Relaxed point defects in CdSnP2 (I-42d)

Each is one defect in a periodic cell, named by the atoms that it adds and removes. Nearby atoms may have rearranged, and its site needn't be the most stable one. Unless it was free, the lattice is the bulk crystal's, which may come from another functional.

Na in place of one Cd atom (Cd11NaP24Sn12, charge +1), relaxed in r2SCAN+rVV10:
48
Lattice="2.9543 -8.8629 -5.7766 2.9543 8.8629 -5.7766 8.8629 -2.9543 5.7766" pbc="T T T"
Cd 5.925 -2.974 -8.594
Cd 5.539 3.169 -8.435
P 4.449 -4.525 -7.219
P 7.398 -1.432 -7.201
P 4.38 1.381 -7.161
Sn 5.848 -6.122 -5.892
Cd 2.998 -2.938 -5.845
Sn 5.973 0.028 -5.76
Sn 11.651 0.043 -5.828
Cd 8.802 -3.001 -5.731
Cd 2.979 2.992 -5.698
P 4.457 -8.236 -5.12
P 7.215 -4.567 -4.386
P 4.484 -1.465 -4.368
P 10.331 -1.47 -4.303
P 7.396 1.52 -4.303
P 4.545 4.51 -4.32
P 13.21 -4.491 -4.19
Sn 5.875 -8.961 -3.023
Sn 5.91 -2.971 -2.956
Cd 3.1 0.156 -2.996
Cd 8.815 -5.903 -2.896
Sn 11.771 -2.974 -2.887
Sn 6.026 3.072 -2.889
Cd 8.891 0.043 -2.836
Cd 8.968 6.032 -2.649
P 7.234 -7.388 -1.54
P 4.394 -4.338 -1.472
P 7.386 -1.549 -1.483
P 4.588 1.592 -1.524
P 10.289 -4.397 -1.434
P 10.37 1.602 -1.352
P 7.457 4.439 -1.348
P 10.417 -10.128 -1.231
P 1.969 -0.933 -0.933
Na 11.122 5.123 -0.753
Cd 5.903 -0.036 -0.069
Cd 5.876 -5.859 -0.007
Sn 8.861 -2.933 0.007
Sn 3.146 -2.872 0.159
Sn 8.801 2.941 0.157
P 10.234 -7.314 1.37
P 7.332 1.429 1.449
P 7.374 -4.322 1.508
P 10.254 -1.433 1.47
P 4.617 -1.494 1.588
Sn 8.796 -5.874 2.848
Sn 8.795 0.038 2.911

Na in place of one Cd atom (Cd11NaP24Sn12, atomic moments summing to 0.5 μB), relaxed in r2SCAN+rVV10:
48
Lattice="2.9543 -8.8629 -5.7766 2.9543 8.8629 -5.7766 8.8629 -2.9543 5.7766" pbc="T T T"
Cd 5.94 -2.974 -8.602
Cd 5.561 3.146 -8.503
P 4.46 -4.524 -7.222
P 7.402 -1.422 -7.203
P 4.378 1.391 -7.18
Sn 5.866 -6.093 -5.858
Sn 5.945 0.021 -5.766
Sn 11.673 0.027 -5.841
Cd 8.817 -2.997 -5.742
P 4.481 -8.153 -5.037
P 7.236 -4.535 -4.372
P 4.461 -1.472 -4.361
P 10.328 -1.469 -4.314
P 7.375 1.513 -4.322
P 4.529 4.502 -4.346
P 13.171 -4.524 -4.172
Sn 5.895 -8.929 -3.001
Cd 8.832 -5.899 -2.893
Sn 5.897 -2.967 -2.94
Sn 11.756 -2.974 -2.886
Cd 3.076 0.129 -2.946
Sn 6.015 3.072 -2.904
Cd 8.896 0.063 -2.839
P 7.254 -7.383 -1.524
P 4.37 -4.34 -1.47
P 7.386 -1.543 -1.487
P 4.584 1.601 -1.514
P 10.285 -4.386 -1.419
P 10.376 1.621 -1.413
P 7.461 4.432 -1.365
P 10.399 -10.162 -1.285
P 1.899 -0.852 -0.858
Na 11.088 5.118 -0.705
Cd 11.84 -5.924 -0.059
Cd 5.892 -0.048 -0.056
Cd 5.883 -5.852 -0.002
Sn 8.826 -2.95 0.026
Cd 11.795 0.051 0.038
Sn 3.1 -2.838 0.132
Sn 8.812 2.904 0.121
P 10.208 -7.341 1.346
P 7.415 -4.411 1.499
P 10.261 -1.452 1.461
P 7.339 1.419 1.45
P 4.593 -1.512 1.593
Sn 9.01 -5.779 2.944
Sn 8.811 0.022 2.908
Cd 6.05 -2.894 3.049

Na in place of one Cd atom (Cd23NaP48Sn24, charge -1), relaxed in r2SCAN+rVV10:
96
Lattice="-8.8629 -8.8629 -5.7766 8.8629 -8.8629 -5.7766 5.9086 -5.9086 11.5532" pbc="T T T"
P 1.584 -16.199 -10.079
Cd 0.005 -14.781 -8.677
P 1.49 -19.152 -7.237
P -4.394 -13.29 -7.219
P 1.465 -13.246 -7.219
Cd 2.952 -20.667 -5.775
Cd 2.93 -14.8 -5.794
Sn -0.002 -11.812 -5.774
Cd -2.971 -8.869 -5.78
Na 8.86 -8.865 -5.755
Sn 5.881 -11.838 -5.746
P 4.485 -19.175 -4.351
P 1.409 -16.261 -4.339
P -1.434 -13.293 -4.329
P 4.431 -13.333 -4.337
P -4.482 -10.351 -4.337
P 7.27 -10.391 -4.299
P 1.428 -10.334 -4.33
P -1.441 -7.39 -4.34
P 4.476 -7.381 -4.341
Cd 2.947 -17.727 -2.895
Sn -0.004 -14.774 -2.886
Sn 5.899 -14.767 -2.89
Cd -2.96 -11.811 -2.888
Cd 2.948 -11.822 -2.884
Cd 8.853 -11.808 -2.9
Sn -0.003 -8.855 -2.886
Sn 5.885 -8.894 -2.895
Sn -5.893 -8.834 -2.897
Cd -2.952 -5.892 -2.895
Cd 2.958 -5.913 -2.894
P 4.39 -22.06 -1.467
P 7.38 -7.452 -1.465
P -1.495 -16.191 -1.443
P 4.434 -16.211 -1.447
P 1.469 -13.344 -1.436
P 7.384 -13.343 -1.448
P -1.474 -10.289 -1.442
P 4.399 -10.29 -1.424
P -4.409 -7.424 -1.445
P 1.466 -7.42 -1.44
P -1.488 -4.382 -1.438
Cd 5.905 -17.74 0.002
Sn -2.957 -14.758 0.018
Sn 2.955 -14.783 -0.003
Sn 8.85 -14.775 0
Cd -0.012 -11.821 0.009
Cd 5.9 -11.819 -0.01
Sn 2.931 -8.859 0.012
Sn 8.857 -8.877 -0.02
Sn -2.939 -8.84 0.001
Cd -0.004 -5.89 0.006
Cd 5.933 -5.941 0.004
Sn 2.976 -2.975 -0.036
P 4.372 -19.212 1.434
P 7.43 -16.262 1.444
P 1.521 -16.245 1.447
P 4.378 -13.296 1.439
P 10.287 -13.297 1.435
P 7.423 -10.344 1.434
P 1.533 -4.42 1.44
P -1.534 -13.278 1.462
P 1.506 -10.337 1.455
P -1.51 -7.376 1.457
P 4.375 -7.387 1.451
Sn 2.953 -17.739 2.883
Sn 8.869 -17.726 2.899
Cd -0.017 -14.782 2.901
Cd 5.901 -14.783 2.878
Cd 11.821 -14.757 2.897
Sn -2.989 -11.8 2.9
Sn 2.944 -11.822 2.89
Sn 8.861 -11.813 2.883
Cd -0.007 -8.863 2.911
Cd 5.906 -8.866 2.887
Sn 2.951 -5.895 2.891
P 4.423 -16.297 4.33
P 10.342 -16.297 4.337
P 7.385 -13.262 4.314
P 1.469 -13.241 4.336
P -1.476 -10.39 4.34
P 4.429 -10.392 4.326
P 10.294 -10.347 4.331
P 1.482 -7.333 4.335
P 4.431 -4.47 4.339
Sn 11.791 -11.799 5.74
Cd 8.867 -14.771 5.775
Sn 0.021 -11.793 5.808
Sn 5.906 -11.836 5.761
Cd 2.986 -8.832 5.774
Cd 8.831 -8.848 5.793
P 7.325 -10.368 7.209
P 1.465 -10.293 7.213
P 4.496 -7.382 7.239
Sn 5.933 -8.877 8.677
P 7.423 -7.487 10.086
